Crystal record: LaPtSbO6 (P-31m)

LaPtSbO6 was modelled from LaPtSbO6 (P312; itself a constructed crystal) by rearranging the Sb and Pt atoms into a pattern of space group P-31m.

The geometry is from HSE06 (VASP, 520 eV cutoff) under symmetry constraints. Values from r2SCAN (VASP) and the machine-learned potential SevenNet-0 follow a separate relaxation.

Computing times, on virtual CPUs of a shared Intel Xeon server
Method | k-points | One run
HSE06 (VASP) | 4×4×2 | 35 min on 16 CPUs
r2SCAN (VASP) | 5×5×2 | 4.1 min on 2 CPUs
r2SCAN+rVV10 (VASP) | 5×5×2 | 7.1 min on 2 CPUs
revM06 (VASP) | 3×3×1 | 5.4 min on 8 CPUs
SevenNet-0 | n/a | under 1 s on 1 CPU
One run is the wall time to compute the 18-atom cell from scratch, at fixed geometry with those k-points, plus any analysis of its bands, orbitals and charges, which differs between methods. Semilocal runs correct the energies, forces and stresses of HSE06 (VASP) for a coarse k-mesh, and a single run's time leaves them out.

Spin-orbit coupling is left out of the properties listed below, though the crystal holds Pt and Sb. The HSE06 k-mesh is coarse, which can put its gap about 0.05 eV off.

data_LaPtSbO6
_symmetry_space_group_name_H-M 'P-31m'
_symmetry_Int_Tables_number 162
_cell_length_a 5.28
_cell_length_b 5.28
_cell_length_c 10.481
_cell_angle_alpha 90
_cell_angle_beta 90
_cell_angle_gamma 120
loop_
_atom_site_label
_atom_site_fract_x
_atom_site_fract_y
_atom_site_fract_z
O1 0 0.6266 0.1044
O2 0 0.3596 0.3974
Sb1 0.3333 0.6667 0
Pt1 0.3333 0.6667 0.5
La1 0 0 0.2749

La has 6 O at 2.29 to 2.66 Å; Sb has 6 O at 1.99 Å; Pt has 6 O at 2.01 Å.

At 0 K, SevenNet-0 finds no imaginary vibration in a supercell of 72 atoms. In HSE06 another ordering, of space group P-31c, lies 54 meV/atom lower.

Property | HSE06 | r2SCAN | SevenNet-0
Band gap (eV) | 2.52 | 1.30 | n/a
Formation energy (eV/atom) | −1.831 | −1.964 | −1.773
Volume per atom (Å³) | 14.06 | 14.15 | 14.47
Bulk modulus (GPa) | n/a | n/a | 107
Harmonic-mean electron mass (m_e) | n/a | 0.654 | n/a
Harmonic-mean hole mass (m_e) | n/a | 2.53 | n/a

In HSE06 the gap is indirect. revM06 typically makes a semiconductor's gap 1.3 eV too wide. The hybrid revM06 in the program VASP disagrees on the band gap, giving 4.61 eV.